Relaxed surfaces of Au2Mn3MgTe12 (P21)

Miller indices refer to the conventional cell with roughly a = 7.0 Å, b = 20.8 Å, c = 7.0 Å, beta = 90.1°. A slab's termination, or an adsorbate's site, needn't be the most stable one. Unless it was free, the lattice is the bulk crystal's, which may come from another functional.

A (010) slab (4 Au, 2 Mg, 6 Mn and 24 Te atoms, net moment 0.5 μB), relaxed in RPBE with the first 23 atoms held:
36
Lattice="7.0236 0 0 0.0104 7.0504 0 0 0 33.5456" pbc="T T F"
Te 4.391 0.875 10.825
Te 2.61 4.352 10.764
Mn 1.763 7.049 11.523
Mn 5.245 3.531 11.553
Te 6.119 6.192 12.273
Te 0.909 2.7 12.359
Te 4.421 2.754 14.166
Te 2.501 6.168 14.161
Mn 1.742 3.496 15.008
Mg 5.281 7.017 15.047
Te 0.997 0.864 15.796
Te 6.151 4.239 15.864
Te 2.512 4.304 17.682
Te 4.423 0.783 17.824
Au 5.263 3.503 18.552
Au 1.728 7.029 18.575
Te 0.996 2.735 19.426
Te 6.074 6.236 19.413
Te 4.424 2.699 21.285
Te 2.643 6.175 21.347
Mn 5.271 0.002 22.045
Mn 1.789 3.519 22.074
Te 0.915 0.858 22.795
Te 4.402 2.436 7.092
Te 2.595 5.975 7.151
Au 1.896 3.299 8.074
Au 5.107 6.843 8.087
Te 0.895 0.639 8.613
Te 6.09 4.156 8.564
Te 6.172 4.359 22.79
Te 2.609 4.176 24.847
Te 4.554 0.743 24.876
Mn 5.503 3.488 25.354
Mg 1.609 6.999 25.423
Te 0.959 2.635 26.55
Te 6.052 6.029 26.507

A (010) slab (4 Au, 2 Mg, 6 Mn and 24 Te atoms, net moment 0.6 μB), relaxed in RPBE with the first 18 atoms held:
36
Lattice="7.0236 0 0 0.0104 7.0504 0 0 0 33.5456" pbc="T T F"
Te 0.959 2.635 5.746
Te 6.052 6.029 5.789
Mn 5.503 3.488 6.942
Mg 1.609 6.999 6.873
Te 4.554 0.743 7.42
Te 2.609 4.176 7.449
Te 0.915 0.858 9.501
Te 6.172 4.359 9.506
Mn 1.789 3.519 10.221
Mn 5.271 0.002 10.251
Te 2.643 6.175 10.949
Te 4.424 2.699 11.01
Te 0.996 2.735 12.869
Te 6.074 6.236 12.883
Au 5.263 3.503 13.743
Au 1.728 7.029 13.72
Te 4.423 0.783 14.472
Te 2.512 4.304 14.614
Te 6.142 4.236 16.423
Te 0.999 0.865 16.48
Mn 1.744 3.493 17.279
Mg 5.271 7.019 17.251
Te 4.432 2.758 18.131
Te 2.48 6.17 18.134
Te 0.921 2.709 19.924
Te 6.113 6.208 20.017
Mn 1.718 0.029 20.832
Mn 5.281 3.564 20.815
Te 4.383 0.895 21.428
Te 2.607 4.403 21.454
Te 0.889 0.68 23.654
Te 6.092 4.197 23.681
Au 5.081 6.893 24.138
Au 1.906 3.352 24.151
Te 4.397 2.483 25.146
Te 2.591 6.008 25.107

A (010) slab with H added as an adsorbate (4 Au, 1 H, 2 Mg, 6 Mn and 24 Te atoms, net moment 0.4 μB), relaxed in RPBE with the first 18 atoms held:
37
Lattice="7.0236 0 0 0.0104 7.0504 0 0 0 33.5456" pbc="T T F"
Te 4.402 2.436 5.842
Te 2.595 5.975 5.901
Au 1.896 3.299 6.824
Au 5.107 6.843 6.837
Te 6.09 4.156 7.314
Te 0.895 0.639 7.363
Te 2.61 4.352 9.514
Te 4.391 0.875 9.575
Mn 5.245 3.531 10.303
Mn 1.763 7.049 10.273
Te 6.119 6.192 11.023
Te 0.909 2.7 11.109
Te 4.421 2.754 12.916
Te 2.501 6.168 12.911
Mn 1.742 3.496 13.758
Mg 5.281 7.017 13.797
Te 0.997 0.864 14.546
Te 6.151 4.239 14.614
Te 2.527 4.301 16.43
Te 4.426 0.79 16.587
Au 5.297 3.506 17.319
Au 1.714 7.02 17.304
Te 1.021 2.729 18.184
Te 6.067 6.226 18.168
Te 4.424 2.666 20.07
Te 2.656 6.137 20.101
Mn 1.839 3.519 20.88
Mn 5.243 7.037 20.87
Te 0.889 0.852 21.456
Te 6.148 4.311 21.649
Te 4.555 0.801 23.593
Te 2.644 4.21 23.592
Mg 1.575 0.015 24.112
Mn 5.44 3.503 24.204
Te 0.915 2.708 25.247
Te 6.043 6.067 25.217
H 4.966 3.127 25.677

A (010) slab with CO added as an adsorbate (4 Au, 1 C, 2 Mg, 6 Mn, 1 O and 24 Te atoms, net moment 3.1 μB), relaxed in RPBE with the first 18 atoms held:
38
Lattice="7.0236 0 0 0.0104 7.0504 0 0 0 33.5456" pbc="T T F"
Te 4.402 2.436 5.842
Te 2.595 5.975 5.901
Au 1.896 3.299 6.824
Au 5.107 6.843 6.837
Te 6.09 4.156 7.314
Te 0.895 0.639 7.363
Te 2.61 4.352 9.514
Te 4.391 0.875 9.575
Mn 5.245 3.531 10.303
Mn 1.763 7.049 10.273
Te 6.119 6.192 11.023
Te 0.909 2.7 11.109
Te 4.421 2.754 12.916
Te 2.501 6.168 12.911
Mn 1.742 3.496 13.758
Mg 5.281 7.017 13.797
Te 0.997 0.864 14.546
Te 6.151 4.239 14.614
Te 2.52 4.302 16.427
Te 4.421 0.793 16.582
Au 5.285 3.524 17.328
Au 1.715 7.021 17.307
Te 1.005 2.74 18.182
Te 6.061 6.234 18.168
Te 4.406 2.687 20.057
Te 2.632 6.136 20.088
Mn 1.797 3.536 20.883
Mn 5.222 7.038 20.857
Te 0.861 0.869 21.415
Te 6.06 4.28 21.761
Te 4.535 0.917 23.528
Te 2.698 4.234 23.561
Mg 1.509 0.045 24.07
Mn 5.29 3.486 24.267
Te 0.71 2.813 25.121
Te 5.962 6.008 25.112
C 4.777 3.075 25.937
O 4.422 2.819 27.022

A (010) slab (4 Au, 2 Mg, 6 Mn and 24 Te atoms, net moment 0.5 μB), relaxed in RPBE with the first 18 atoms held:
36
Lattice="7.0236 0 0 0.0104 7.0504 0 0 0 33.5456" pbc="T T F"
Te 4.402 2.436 5.842
Te 2.595 5.975 5.901
Au 1.896 3.299 6.824
Au 5.107 6.843 6.837
Te 6.09 4.156 7.314
Te 0.895 0.639 7.363
Te 2.61 4.352 9.514
Te 4.391 0.875 9.575
Mn 5.245 3.531 10.303
Mn 1.763 7.049 10.273
Te 6.119 6.192 11.023
Te 0.909 2.7 11.109
Te 4.421 2.754 12.916
Te 2.501 6.168 12.911
Mn 1.742 3.496 13.758
Mg 5.281 7.017 13.797
Te 0.997 0.864 14.546
Te 6.151 4.239 14.614
Te 2.536 4.289 16.439
Te 4.432 0.767 16.588
Au 5.327 3.477 17.308
Au 1.711 6.985 17.298
Te 1.038 2.691 18.174
Te 6.067 6.208 18.182
Te 4.447 2.631 20.069
Te 2.682 6.114 20.124
Mn 1.86 3.496 20.886
Mn 5.258 7.036 20.907
Te 0.914 0.819 21.492
Te 6.205 4.316 21.549
Te 2.635 4.159 23.628
Te 4.563 0.723 23.671
Mn 5.538 3.471 24.117
Mg 1.596 6.992 24.146
Te 0.976 2.609 25.314
Te 6.078 6.006 25.286
